Relaxed point defects in ScVO4 (I41/a)

Each is one defect in a periodic cell, named by the atoms that it adds and removes. Nearby atoms may have rearranged, and its site needn't be the most stable one. Unless it was free, the lattice is the bulk crystal's, which may come from another functional.

One interstitial V atom (O64Sc16V17, charge -1, atomic moments summing to 1.9 μB), loosely relaxed in HSE06:
97
Lattice="-9.7023 0 0 0 -9.7023 0 -4.8512 -4.8512 10.6206" pbc="T T T"
O -1.108 -6.864 0.439
O -3.722 -0.424 0.446
O -5.974 -6.869 0.479
O -8.551 -5.282 0.458
O -6.006 -2.011 0.47
O -8.532 -0.43 0.477
O -3.647 -5.184 0.552
V -2.452 -3.552 0.577
O -1.243 -2.08 0.595
Sc -4.815 -8.562 1.318
Sc -9.694 -8.459 1.283
V -7.292 -6.129 1.285
Sc -9.499 -3.596 1.349
V -7.249 -1.198 1.325
V -2.368 -6.185 1.507
Sc -5.08 -3.703 1.461
V -2.552 -1.044 1.647
O -1.593 -4.566 2.033
O -3.359 -2.651 2.106
O -6.448 -9.683 2.216
O -1.529 -9.469 2.244
O -3.298 -7.452 2.249
O -8.069 -7.346 2.186
O -8.042 -2.442 2.23
O -6.58 -4.899 2.253
O -3.876 -9.827 3.02
O -10.582 -7.106 3.025
O -8.901 -9.627 3.141
O -4.019 -4.938 3.134
O -8.964 -4.727 3.145
O -10.586 -2.324 3.139
O -5.647 -7.384 3.162
O -5.696 -2.621 3.167
V -9.721 -10.85 4.028
Sc -7.28 -8.515 3.993
Sc -2.452 -8.503 3.962
V -4.851 -6.138 4.029
V -9.694 -6.008 4.011
Sc -7.272 -3.632 4.031
Sc -2.45 -3.624 4
V -4.89 -10.971 4.055
O -6.234 -10.102 4.837
O -8.431 -6.844 4.812
O -3.525 -11.775 4.871
O -8.496 -11.728 4.869
O -10.997 -10.088 4.901
O -3.572 -6.893 4.905
O -6.075 -5.26 4.876
O -10.976 -5.238 4.867
O -8.515 -9.296 5.731
O -3.678 -9.333 5.73
O -6.092 -7.661 5.743
O -6.114 -2.808 5.748
O -10.93 -7.669 5.751
O -8.426 -4.451 5.757
O -3.551 -4.444 5.784
O -10.976 -2.861 5.787
Sc -12.153 -10.948 6.623
Sc -7.326 -10.928 6.589
V -9.733 -8.514 6.643
V -4.847 -8.449 6.621
Sc -7.223 -6.011 6.626
V -9.709 -3.669 6.622
V -4.82 -3.598 6.595
Sc -12.104 -6.051 6.651
O -8.947 -12.147 7.504
O -4.088 -12.048 7.512
O -10.558 -9.745 7.515
O -5.779 -9.623 7.507
O -8.782 -7.322 7.481
O -4.005 -7.232 7.494
O -10.454 -4.94 7.518
O -5.587 -4.812 7.491
O -8.158 -9.928 8.306
O -6.387 -7.028 8.32
O -11.345 -12.082 8.43
O -6.51 -12.076 8.419
O -12.97 -9.733 8.402
O -11.28 -7.255 8.408
O -12.891 -4.913 8.437
O -8.028 -4.884 8.42
V -7.237 -8.502 8.793
V -12.108 -13.347 9.295
V -7.257 -13.333 9.313
Sc -9.669 -10.915 9.325
Sc -4.915 -10.905 9.336
V -12.118 -8.502 9.254
Sc -9.627 -6.058 9.33
Sc -4.85 -6.051 9.313
O -8.523 -7.736 9.947
O -5.999 -9.229 9.985
O -10.866 -14.141 10.175
O -5.977 -14.143 10.15
O -13.347 -12.539 10.173
O -8.527 -12.535 10.171
O -10.912 -9.301 10.186
O -13.34 -7.685 10.161

One Sc vacancy (O64Sc15V16, charge +2, atomic moments summing to 0.9 μB), loosely relaxed in HSE06:
95
Lattice="-9.7023 0 0 0 -9.7023 0 -4.8512 -4.8512 10.6206" pbc="T T T"
O -1.254 -6.695 0.3
O -3.669 -5.346 0.433
O -8.548 -5.115 0.415
O -3.734 -0.507 0.388
O -5.944 -6.872 0.494
O -1.304 -1.931 0.514
O -5.94 -2.074 0.561
O -9.148 -9.96 0.89
V -7.287 -1.278 1.215
Sc -4.81 -8.467 1.283
V -7.294 -6.09 1.266
V -2.382 -6.106 1.331
Sc -4.84 -3.796 1.286
Sc -9.739 -3.65 1.327
V -2.573 -1.239 1.377
O -9.693 -9.548 2.003
O -1.349 -9.537 2.039
O -3.153 -7.46 2.146
O -3.26 -2.59 2.136
O -6.737 -9.751 2.244
O -6.51 -4.804 2.151
O -1.653 -4.753 2.155
O -8.036 -2.415 2.182
O -7.908 -7.174 2.334
O -3.776 -9.826 2.928
O -5.504 -7.481 3.131
O -4.086 -4.923 3.084
O -10.523 -7.127 3.162
O -8.938 -4.707 3.156
O -10.579 -2.522 3.16
O -5.541 -2.529 3.177
V -4.693 -10.969 3.943
Sc -2.532 -3.793 3.929
Sc -7.196 -3.664 3.903
Sc -7.177 -8.397 4.046
Sc -2.347 -8.37 3.966
V -4.878 -6.141 4
V -9.714 -5.974 4.042
V -9.987 -11.466 4.539
O -8.313 -11.642 4.736
O -10.703 -9.947 4.666
O -3.427 -11.701 4.845
O -5.878 -10.082 4.794
O -6.171 -5.319 4.775
O -8.468 -6.853 4.901
O -3.569 -6.832 4.889
O -11.005 -5.171 4.914
O -8.287 -9.255 5.697
O -6.067 -7.663 5.699
O -8.481 -4.408 5.745
O -3.447 -9.258 5.753
O -10.985 -7.65 5.765
O -3.643 -4.388 5.803
O -6.033 -2.839 5.755
O -10.753 -2.689 5.836
V -9.669 -8.508 6.501
V -4.768 -8.47 6.548
Sc -7.156 -10.845 6.6
Sc -7.308 -6.123 6.594
Sc -12.173 -6.058 6.651
V -4.856 -3.597 6.715
Sc -12.148 -10.883 6.767
V -9.512 -3.789 6.897
O -10.412 -9.77 7.386
O -5.558 -9.676 7.448
O -5.766 -4.885 7.438
O -8.773 -12.073 7.518
O -8.999 -7.289 7.49
O -4.122 -7.203 7.501
O -4.005 -12.012 7.56
O -10.652 -4.914 7.583
O -8.32 -4.821 8.208
O -6.407 -12.006 8.347
O -11.233 -12.088 8.422
O -7.991 -9.784 8.387
O -6.61 -7.138 8.368
O -12.892 -9.621 8.47
O -11.411 -7.248 8.499
O -13.107 -4.845 8.498
V -7.346 -13.262 9.097
V -7.305 -8.476 9.242
Sc -5.032 -6.035 9.184
V -12.163 -13.307 9.277
Sc -9.66 -10.91 9.298
Sc -4.836 -10.873 9.344
Sc -9.765 -6.123 9.269
V -12.174 -8.432 9.447
O -6.264 -14.157 9.927
O -8.602 -12.624 10.093
O -10.854 -9.287 10.141
O -5.949 -9.096 10.087
O -8.595 -7.771 10.11
O -13.247 -12.433 10.18
O -11.12 -14.288 10.284
O -13.324 -7.298 10.306

One Sc vacancy (O64Sc15V16, charge +1), loosely relaxed in HSE06:
95
Lattice="-9.7023 0 0 0 -9.7023 0 -4.8512 -4.8512 10.6206" pbc="T T T"
O -1.298 -6.712 0.216
O -8.494 -0.182 0.184
O -6.111 -6.879 0.487
O -8.53 -5.467 0.454
O -3.733 -5.303 0.492
O -5.911 -1.985 0.485
O -1.028 -1.906 0.485
O -3.653 -0.422 0.506
V -7.228 -1.166 1.189
Sc -4.763 -8.472 1.327
V -2.383 -6.081 1.295
Sc -4.771 -3.636 1.323
Sc -9.704 -3.543 1.33
V -7.264 -6.053 1.401
V -2.365 -1.186 1.366
O -6.57 -9.586 2.064
O -1.569 -4.804 2.122
O -6.49 -4.709 2.104
O -3.159 -2.513 2.186
O -8.011 -2.294 2.161
O -3.033 -7.376 2.28
O -1.783 -9.772 2.429
O -8.279 -7.248 2.457
O -9.64 -6.993 2.754
O -5.741 -7.26 3.019
O -4.07 -4.811 3.109
O -8.78 -4.577 3.145
O -10.45 -2.504 3.135
O -5.58 -2.448 3.115
O -4.222 -9.61 3.162
O -8.921 -9.725 3.288
Sc -2.443 -3.605 3.914
Sc -2.533 -8.606 4.048
Sc -7.342 -8.538 4.037
V -4.895 -6.056 3.953
Sc -7.183 -3.511 3.982
V -9.722 -10.932 4.074
V -4.876 -10.914 4.055
V -9.476 -5.783 4.125
O -11.003 -5.349 4.716
O -6.154 -5.263 4.795
O -8.449 -11.779 4.944
O -3.565 -11.68 4.869
O -6.215 -10.168 4.858
O -8.395 -6.859 4.948
O -3.691 -6.877 4.873
O -11.003 -10.158 4.966
O -11.011 -7.714 5.677
O -8.605 -4.546 5.694
O -3.596 -4.407 5.739
O -8.474 -9.288 5.828
O -3.654 -9.318 5.768
O -6.143 -7.724 5.751
O -11.009 -2.884 5.782
O -6.064 -2.859 5.752
Sc -7.323 -10.94 6.635
V -9.776 -8.494 6.616
V -4.899 -8.489 6.633
Sc -12.207 -6.102 6.592
Sc -7.319 -6.083 6.641
V -9.739 -3.615 6.635
Sc -12.168 -10.908 6.674
V -4.836 -3.66 6.66
O -5.668 -4.94 7.439
O -9.007 -12.065 7.524
O -10.529 -9.728 7.535
O -5.698 -9.747 7.507
O -4.111 -7.27 7.523
O -8.981 -7.245 7.507
O -10.656 -4.796 7.537
O -4.085 -12.11 7.604
O -6.554 -12.083 8.324
O -12.97 -5.002 8.286
O -8.166 -4.878 8.328
O -12.967 -9.729 8.449
O -11.357 -7.217 8.389
O -6.553 -7.186 8.378
O -11.428 -12.051 8.521
O -8.061 -9.789 8.465
V -11.902 -13.583 9.077
V -7.351 -13.325 9.237
Sc -4.991 -10.854 9.212
V -12.122 -8.471 9.276
V -7.265 -8.49 9.256
Sc -9.606 -6.145 9.282
Sc -4.935 -6.037 9.255
Sc -9.696 -10.884 9.359
O -6.153 -14.149 10.011
O -10.705 -14.24 10.071
O -10.858 -9.239 10.133
O -5.933 -9.142 10.109
O -8.615 -12.554 10.181
O -8.482 -7.719 10.179
O -13.287 -7.619 10.247
O -13.102 -13.383 10.455

One Sc vacancy (O64Sc15V16, charge -1), loosely relaxed in HSE06:
95
Lattice="-9.7023 0 0 0 -9.7023 0 -4.8512 -4.8512 10.6206" pbc="T T T"
O -1.309 -6.733 0.253
O -8.369 -0.541 0.267
O -3.75 -5.313 0.448
O -5.989 -6.879 0.507
O -8.64 -5.332 0.479
O -5.944 -1.987 0.491
O -3.567 -0.451 0.483
O -1.142 -1.923 0.59
Sc -4.837 -8.495 1.314
V -7.314 -6.107 1.324
V -2.442 -6.122 1.28
Sc -9.707 -3.719 1.336
Sc -4.901 -3.692 1.268
V -7.285 -1.213 1.311
V -2.429 -1.256 1.439
O -3.236 -2.575 2.143
O -8.116 -2.485 2.143
O -3.147 -7.452 2.17
O -1.671 -4.858 2.17
O -6.532 -4.79 2.162
O -6.654 -9.625 2.303
O -7.917 -7.198 2.407
O -1.427 -9.726 2.472
O -9.767 -9.97 2.794
O -3.965 -9.75 3.023
O -4.113 -4.857 3.088
O -8.948 -4.757 3.141
O -5.637 -2.483 3.114
O -5.507 -7.397 3.175
O -10.627 -2.66 3.191
O -10.498 -7.235 3.26
Sc -7.277 -3.653 3.891
V -4.833 -10.93 3.964
Sc -7.183 -8.377 4.046
Sc -2.402 -8.412 4.02
V -4.852 -6.073 4.032
Sc -2.517 -3.77 3.964
V -9.704 -6.026 4.06
V -9.944 -11.17 4.179
O -8.401 -11.604 4.715
O -3.573 -11.706 4.82
O -6.16 -5.286 4.818
O -6.035 -10.095 4.872
O -3.54 -6.797 4.892
O -10.987 -5.211 4.92
O -11.04 -10.093 4.984
O -8.43 -6.803 4.954
O -8.43 -9.263 5.672
O -3.618 -4.389 5.744
O -6.116 -2.842 5.727
O -10.82 -2.727 5.711
O -3.592 -9.239 5.761
O -10.972 -7.672 5.824
O -6.09 -7.656 5.776
O -8.435 -4.337 5.757
Sc -7.228 -10.879 6.64
V -9.679 -8.492 6.607
V -4.828 -8.464 6.65
V -4.866 -3.588 6.632
Sc -12.111 -10.878 6.684
Sc -12.121 -6.022 6.666
Sc -7.286 -6.033 6.672
V -9.667 -3.621 6.681
O -8.855 -12.031 7.473
O -4.055 -12.024 7.47
O -10.443 -9.72 7.526
O -5.627 -9.698 7.529
O -8.9 -7.273 7.526
O -4.051 -7.209 7.52
O -10.485 -4.893 7.507
O -5.631 -4.886 7.459
O -6.447 -12.076 8.332
O -11.259 -12.095 8.365
O -12.894 -9.765 8.396
O -8.025 -9.773 8.391
O -6.486 -7.139 8.436
O -12.913 -4.853 8.364
O -8.108 -4.887 8.358
O -11.354 -7.181 8.46
V -7.262 -13.33 9.231
V -7.278 -8.457 9.236
V -12.069 -13.343 9.28
Sc -9.665 -10.924 9.309
Sc -4.839 -10.941 9.319
V -12.138 -8.484 9.276
Sc -9.705 -6.07 9.312
Sc -4.821 -5.995 9.296
O -6.065 -14.145 10.03
O -8.559 -12.591 10.133
O -13.244 -12.493 10.08
O -13.424 -7.782 10.135
O -8.539 -7.723 10.132
O -10.782 -14.13 10.176
O -10.897 -9.288 10.159
O -6.032 -9.152 10.151

One Sc vacancy (O64Sc15V16, charge -2, atomic moments summing to 0.9 μB), loosely relaxed in HSE06:
95
Lattice="-9.7023 0 0 0 -9.7023 0 -4.8512 -4.8512 10.6206" pbc="T T T"
O -8.413 -0.719 0.233
O -1.279 -6.721 0.303
O -8.565 -5.25 0.43
O -5.974 -6.845 0.473
O -3.69 -5.296 0.466
O -5.942 -2.039 0.501
O -1.136 -1.962 0.457
O -3.732 -0.431 0.47
Sc -4.837 -8.482 1.291
V -7.279 -6.06 1.316
V -2.405 -6.095 1.331
V -2.43 -1.215 1.33
Sc -4.796 -3.683 1.357
Sc -9.732 -3.632 1.359
V -7.216 -1.29 1.353
O -6.581 -9.607 2.122
O -3.179 -7.409 2.175
O -6.485 -4.777 2.184
O -1.639 -4.78 2.176
O -8.037 -2.517 2.22
O -3.206 -2.523 2.194
O -1.786 -9.796 2.349
O -7.935 -7.184 2.323
O -4.182 -9.651 3.128
O -5.569 -7.369 3.139
O -8.939 -4.779 3.134
O -4.063 -4.829 3.114
O -10.459 -2.502 3.142
O -5.645 -2.451 3.111
O -8.897 -9.748 3.201
O -10.528 -7.227 3.2
Sc -2.412 -3.621 3.948
V -9.693 -10.931 4.043
V -4.861 -10.919 4.02
Sc -7.331 -8.488 3.972
Sc -2.405 -8.489 3.955
V -4.858 -6.084 3.992
V -9.723 -6.041 4.033
Sc -7.289 -3.665 3.968
O -3.546 -11.675 4.844
O -6.155 -5.311 4.829
O -8.415 -11.747 4.904
O -10.95 -10.091 4.918
O -6.157 -10.137 4.858
O -8.465 -6.882 4.908
O -3.579 -6.834 4.87
O -10.999 -5.226 4.894
O -3.628 -4.393 5.744
O -6.066 -2.864 5.744
O -8.424 -9.288 5.789
O -3.599 -9.265 5.758
O -11.006 -7.68 5.8
O -6.119 -7.715 5.757
O -8.457 -4.451 5.761
O -10.954 -2.824 5.77
Sc -12.101 -10.889 6.626
Sc -7.26 -10.925 6.628
V -9.715 -8.488 6.613
V -4.855 -8.48 6.633
Sc -7.312 -6.085 6.62
Sc -12.158 -6.032 6.625
V -9.702 -3.636 6.631
V -4.841 -3.619 6.669
O -8.893 -12.095 7.508
O -4.036 -12.031 7.498
O -10.466 -9.721 7.528
O -5.615 -9.745 7.507
O -8.964 -7.25 7.527
O -4.089 -7.211 7.509
O -10.519 -4.876 7.507
O -5.679 -4.909 7.468
O -6.456 -12.087 8.348
O -12.968 -4.864 8.329
O -11.303 -12.024 8.387
O -8.028 -9.783 8.44
O -12.9 -9.686 8.429
O -6.528 -7.209 8.379
O -8.108 -4.928 8.374
O -11.376 -7.195 8.487
V -12.109 -13.331 9.213
V -7.292 -13.34 9.223
Sc -4.935 -6.019 9.239
Sc -9.675 -10.935 9.316
Sc -4.845 -10.944 9.329
V -12.108 -8.479 9.332
V -7.267 -8.487 9.278
Sc -9.674 -6.037 9.317
O -10.864 -14.129 10.121
O -6.111 -14.142 10.065
O -13.284 -12.562 10.099
O -8.567 -12.58 10.122
O -5.96 -9.186 10.122
O -10.848 -9.275 10.157
O -8.518 -7.711 10.161
O -13.402 -7.623 10.221

One Sc vacancy (O64Sc15V16, charge -3), loosely relaxed in HSE06:
95
Lattice="-9.7023 0 0 0 -9.7023 0 -4.8512 -4.8512 10.6206" pbc="T T T"
O -1.322 -6.735 0.285
O -8.389 -0.549 0.282
O -5.999 -6.851 0.49
O -8.607 -5.304 0.477
O -3.716 -5.287 0.473
O -5.981 -1.99 0.471
O -1.09 -1.98 0.475
O -3.714 -0.425 0.486
Sc -4.854 -8.491 1.312
V -7.296 -6.063 1.337
V -2.422 -6.086 1.328
Sc -9.7 -3.637 1.339
Sc -4.848 -3.636 1.325
V -7.278 -1.192 1.319
V -2.405 -1.209 1.325
O -6.518 -9.576 2.173
O -3.196 -7.402 2.174
O -6.495 -4.765 2.184
O -1.634 -4.778 2.166
O -8.062 -2.494 2.165
O -3.201 -2.507 2.177
O -1.76 -9.81 2.368
O -7.952 -7.168 2.374
O -4.145 -9.633 3.149
O -5.567 -7.343 3.148
O -4.063 -4.81 3.112
O -5.632 -2.464 3.116
O -8.867 -9.753 3.19
O -10.552 -7.217 3.182
O -8.933 -4.762 3.15
O -10.464 -2.509 3.154
Sc -7.307 -8.496 3.947
Sc -2.402 -8.483 3.947
Sc -7.29 -3.644 3.945
Sc -2.408 -3.625 3.944
V -9.692 -10.93 4.027
V -4.855 -10.915 4.004
V -4.85 -6.06 3.997
V -9.716 -6.046 4.017
O -3.542 -11.675 4.829
O -6.155 -5.3 4.83
O -8.413 -11.744 4.888
O -10.926 -10.089 4.928
O -6.134 -10.143 4.872
O -8.487 -6.885 4.924
O -3.575 -6.832 4.87
O -10.984 -5.231 4.887
O -3.626 -4.404 5.741
O -6.074 -2.872 5.744
O -8.41 -9.294 5.793
O -3.594 -9.269 5.761
O -11.003 -7.685 5.791
O -6.119 -7.71 5.765
O -8.441 -4.436 5.778
O -10.962 -2.839 5.776
Sc -12.104 -10.901 6.639
Sc -7.264 -10.936 6.632
V -9.706 -8.487 6.601
V -4.856 -8.491 6.633
Sc -7.302 -6.077 6.641
Sc -12.142 -6.043 6.632
V -9.702 -3.637 6.636
V -4.851 -3.641 6.666
O -8.903 -12.077 7.494
O -4.044 -12.05 7.478
O -5.63 -9.752 7.507
O -10.467 -9.71 7.53
O -8.944 -7.261 7.525
O -4.076 -7.232 7.506
O -10.507 -4.895 7.498
O -5.66 -4.932 7.479
O -6.454 -12.117 8.349
O -12.955 -4.869 8.342
O -11.297 -12.05 8.386
O -12.896 -9.774 8.402
O -8.037 -9.792 8.444
O -11.369 -7.182 8.441
O -6.512 -7.209 8.401
O -8.112 -4.925 8.383
V -7.297 -13.352 9.247
V -12.115 -13.331 9.239
Sc -9.693 -10.928 9.327
Sc -4.844 -10.944 9.324
V -12.124 -8.495 9.27
V -7.276 -8.487 9.276
Sc -9.715 -6.048 9.327
Sc -4.86 -6.038 9.324
O -6.125 -14.183 10.085
O -10.837 -14.105 10.119
O -8.581 -12.577 10.115
O -13.293 -12.511 10.076
O -5.99 -9.203 10.123
O -13.407 -7.783 10.123
O -10.87 -9.271 10.157
O -8.53 -7.704 10.159

One Sc vacancy (O64Sc15V16, atomic moments summing to 0.9 μB), loosely relaxed in HSE06:
95
Lattice="-9.7023 0 0 0 -9.7023 0 -4.8512 -4.8512 10.6206" pbc="T T T"
O -1.308 -6.865 0.179
O -8.395 -0.411 0.182
O -8.6 -5.275 0.448
O -1.099 -2.003 0.45
O -6.045 -6.842 0.525
O -3.695 -5.298 0.484
O -6.007 -1.978 0.484
O -3.657 -0.435 0.525
V -2.408 -6.211 1.231
Sc -9.701 -3.639 1.228
V -7.294 -1.065 1.233
Sc -4.851 -8.49 1.293
V -7.273 -5.952 1.324
Sc -4.851 -3.638 1.254
V -2.428 -1.325 1.324
O -6.531 -4.618 2.14
O -3.172 -2.657 2.139
O -6.686 -9.456 2.208
O -3.014 -7.521 2.208
O -1.395 -5.149 2.155
O -8.306 -2.127 2.158
O -1.631 -10.059 2.464
O -8.072 -6.921 2.462
O -4.167 -9.727 3.126
O -5.534 -7.252 3.129
O -4.032 -4.909 3.094
O -5.671 -2.366 3.094
O -8.853 -4.55 3.188
O -10.551 -2.728 3.187
O -9.243 -8.956 3.354
O -10.162 -8.024 3.356
V -9.891 -10.992 3.766
V -9.514 -5.988 3.766
Sc -2.545 -8.665 4.009
Sc -7.157 -8.314 4.008
Sc -2.465 -3.778 3.983
Sc -7.237 -3.498 3.983
V -4.892 -10.936 4.091
V -4.81 -6.042 4.092
O -8.512 -11.472 4.635
O -10.893 -5.507 4.634
O -3.578 -11.818 4.824
O -6.122 -5.159 4.826
O -10.949 -10.329 4.883
O -6.14 -10.001 4.89
O -3.561 -6.978 4.888
O -8.453 -6.65 4.883
O -3.59 -9.413 5.735
O -6.113 -7.567 5.736
O -3.592 -4.563 5.669
O -6.112 -2.714 5.67
O -8.446 -9.146 5.774
O -10.959 -7.833 5.774
O -8.434 -4.24 5.79
O -10.973 -3.039 5.789
V -4.851 -8.49 6.537
V -4.852 -3.639 6.481
Sc -7.309 -10.828 6.633
Sc -12.096 -6.151 6.633
Sc -12.086 -11.019 6.684
V -9.702 -8.489 6.723
Sc -7.318 -5.961 6.686
V -9.703 -3.639 6.755
O -4.068 -12.154 7.405
O -5.635 -4.825 7.407
O -8.925 -11.94 7.458
O -10.494 -9.81 7.524
O -5.641 -9.661 7.478
O -4.062 -7.317 7.477
O -8.911 -7.169 7.524
O -10.481 -5.039 7.458
O -6.503 -12.023 8.32
O -12.902 -4.956 8.32
O -11.261 -12.205 8.357
O -12.901 -9.862 8.414
O -8.072 -9.674 8.388
O -11.333 -7.305 8.387
O -6.504 -7.116 8.414
O -8.145 -4.772 8.358
V -12.138 -13.418 9.267
V -7.267 -13.262 9.267
Sc -4.868 -10.962 9.277
Sc -9.694 -10.932 9.292
V -12.142 -8.557 9.252
V -7.262 -8.422 9.251
Sc -9.711 -6.046 9.292
Sc -4.835 -6.016 9.278
O -6.106 -14.189 9.996
O -13.301 -12.492 9.995
O -6.02 -9.22 10.114
O -13.384 -7.758 10.114
O -10.809 -14.132 10.179
O -8.597 -12.548 10.179
O -10.877 -9.302 10.156
O -8.525 -7.675 10.156

One Sc vacancy (O64Sc15V16, charge +3), loosely relaxed in HSE06:
95
Lattice="-9.7023 0 0 0 -9.7023 0 -4.8512 -4.8512 10.6206" pbc="T T T"
O -1.244 -6.689 0.303
O -3.671 -5.382 0.437
O -8.55 -5.116 0.41
O -3.774 -0.512 0.37
O -5.97 -6.88 0.487
O -5.896 -2.116 0.587
O -1.255 -1.842 0.63
O -9.197 -9.842 0.872
V -7.224 -1.289 1.184
Sc -4.832 -8.455 1.267
V -7.314 -6.096 1.272
V -2.376 -6.119 1.34
Sc -4.855 -3.873 1.283
Sc -9.74 -3.638 1.349
V -2.682 -1.28 1.391
O -9.73 -9.425 1.932
O -1.301 -9.379 1.963
O -3.122 -7.508 2.141
O -3.292 -2.661 2.101
O -6.685 -9.742 2.21
O -6.525 -4.818 2.16
O -1.657 -4.763 2.167
O -8.042 -2.37 2.168
O -7.922 -7.194 2.337
O -3.657 -9.91 2.895
O -5.483 -7.489 3.13
O -4.081 -4.958 3.086
O -10.518 -7.121 3.181
O -8.94 -4.694 3.154
O -10.606 -2.514 3.166
O -5.535 -2.54 3.189
V -4.681 -10.991 3.943
Sc -7.207 -3.657 3.912
Sc -7.169 -8.401 4.049
Sc -2.352 -8.345 4.021
V -4.883 -6.149 4.021
Sc -2.523 -3.823 3.955
V -9.701 -5.967 4.052
V -9.995 -11.46 4.538
O -10.685 -9.927 4.613
O -8.321 -11.632 4.724
O -5.853 -10.074 4.774
O -6.178 -5.316 4.777
O -3.43 -11.722 4.851
O -8.457 -6.851 4.904
O -3.563 -6.831 4.909
O -10.993 -5.173 4.934
O -8.282 -9.254 5.7
O -6.053 -7.661 5.693
O -8.478 -4.403 5.736
O -3.446 -9.269 5.752
O -10.981 -7.652 5.785
O -3.647 -4.393 5.801
O -6.041 -2.831 5.753
O -10.762 -2.675 5.839
V -9.665 -8.515 6.508
Sc -7.168 -10.849 6.604
V -4.766 -8.475 6.552
Sc -7.309 -6.117 6.59
Sc -12.17 -6.053 6.665
V -4.86 -3.593 6.709
Sc -12.155 -10.896 6.783
V -9.516 -3.787 6.886
O -10.413 -9.785 7.376
O -5.769 -4.877 7.435
O -8.788 -12.074 7.516
O -5.567 -9.674 7.451
O -8.993 -7.299 7.503
O -4.121 -7.211 7.507
O -4.02 -12.013 7.567
O -10.649 -4.908 7.592
O -8.32 -4.822 8.196
O -11.259 -12.09 8.437
O -6.424 -12.001 8.354
O -7.997 -9.789 8.395
O -6.606 -7.128 8.359
O -12.901 -9.611 8.476
O -11.406 -7.253 8.505
O -13.108 -4.856 8.477
V -7.354 -13.264 9.095
V -7.291 -8.474 9.228
Sc -9.753 -6.128 9.237
Sc -5.036 -6.04 9.152
V -12.175 -13.328 9.276
Sc -9.664 -10.92 9.286
Sc -4.845 -10.87 9.343
V -12.174 -8.428 9.453
O -6.265 -14.156 9.927
O -8.617 -12.639 10.089
O -10.849 -9.292 10.131
O -5.938 -9.054 10.1
O -8.536 -7.756 10.14
O -13.28 -12.483 10.192
O -11.155 -14.338 10.282
O -13.304 -7.252 10.318

One interstitial O atom (O65Sc16V16), loosely relaxed in r2SCAN:
97
Lattice="-9.7023 0 0 0 -9.7023 0 -4.8512 -4.8512 10.6206" pbc="T T T"
O -1.104 -6.853 0.447
O -3.656 -5.301 0.438
O -8.631 -0.414 0.437
O -3.669 -0.416 0.421
O -5.971 -6.8 0.484
O -8.528 -5.254 0.46
O -1.2 -2.007 0.455
O -5.745 -1.981 1.074
Sc -9.699 -8.484 1.319
Sc -4.824 -8.489 1.316
V -2.388 -6.1 1.321
V -7.263 -6.043 1.349
Sc -9.724 -3.655 1.299
V -2.452 -1.223 1.349
Sc -4.758 -3.789 1.417
V -7.39 -1.103 1.441
O -1.6 -9.677 2.216
O -6.499 -9.527 2.213
O -3.174 -7.376 2.191
O -8.056 -7.31 2.22
O -1.623 -4.828 2.21
O -8.066 -2.495 2.189
O -3.197 -2.523 2.235
O -6.476 -4.79 2.262
O -8.81 -9.734 3.015
O -4.043 -9.708 3.087
O -10.463 -7.37 3.089
O -5.605 -7.308 3.127
O -4.016 -4.857 3.137
O -8.912 -4.789 3.102
O -10.467 -2.529 3.113
O -5.596 -2.518 3.295
V -9.674 -10.947 3.953
Sc -7.257 -8.464 3.996
Sc -2.396 -8.529 3.961
V -9.69 -6.077 3.961
Sc -2.395 -3.663 4.013
Sc -7.273 -3.646 4.019
V -4.801 -10.923 4.078
V -4.84 -6.081 4.051
O -10.917 -10.154 4.832
O -8.403 -6.817 4.846
O -10.967 -5.308 4.848
O -8.401 -11.686 4.859
O -3.512 -11.734 4.924
O -6.08 -10.08 4.905
O -3.556 -6.908 4.876
O -6.099 -5.237 4.909
O -3.54 -9.314 5.745
O -8.421 -9.243 5.746
O -10.917 -7.733 5.695
O -6.113 -7.664 5.739
O -3.573 -4.465 5.764
O -8.433 -4.411 5.761
O -10.915 -2.871 5.77
O -6.108 -2.817 5.824
V -4.829 -8.492 6.587
Sc -12.112 -6.098 6.617
Sc -7.259 -6.05 6.642
V -4.829 -3.639 6.649
Sc -12.09 -10.932 6.661
Sc -7.257 -10.874 6.656
V -9.695 -8.485 6.65
V -9.668 -3.632 6.683
O -8.862 -12.049 7.531
O -10.444 -9.81 7.481
O -5.596 -9.722 7.526
O -8.894 -7.182 7.499
O -4.088 -7.223 7.473
O -10.494 -4.931 7.513
O -5.628 -4.886 7.544
O -4.017 -12.111 7.554
O -11.332 -7.36 8.225
O -11.285 -12.082 8.393
O -6.456 -12.008 8.436
O -12.847 -9.8 8.441
O -8.063 -9.714 8.401
O -6.508 -7.192 8.434
O -12.877 -4.958 8.443
O -8.073 -4.852 8.371
Sc -9.671 -6.029 9.199
V -12.107 -13.341 9.275
V -7.259 -13.297 9.271
Sc -9.699 -10.886 9.291
Sc -4.806 -10.886 9.295
V -12.13 -8.462 9.307
V -7.289 -8.461 9.317
Sc -4.865 -6.054 9.288
O -13.54 -7.759 10.064
O -6.022 -14.102 10.161
O -10.805 -14.034 10.168
O -13.344 -12.537 10.18
O -8.518 -12.528 10.172
O -6.034 -9.292 10.187
O -10.842 -9.225 10.21
O -8.588 -7.696 10.172
O -11.359 -6.693 10.467
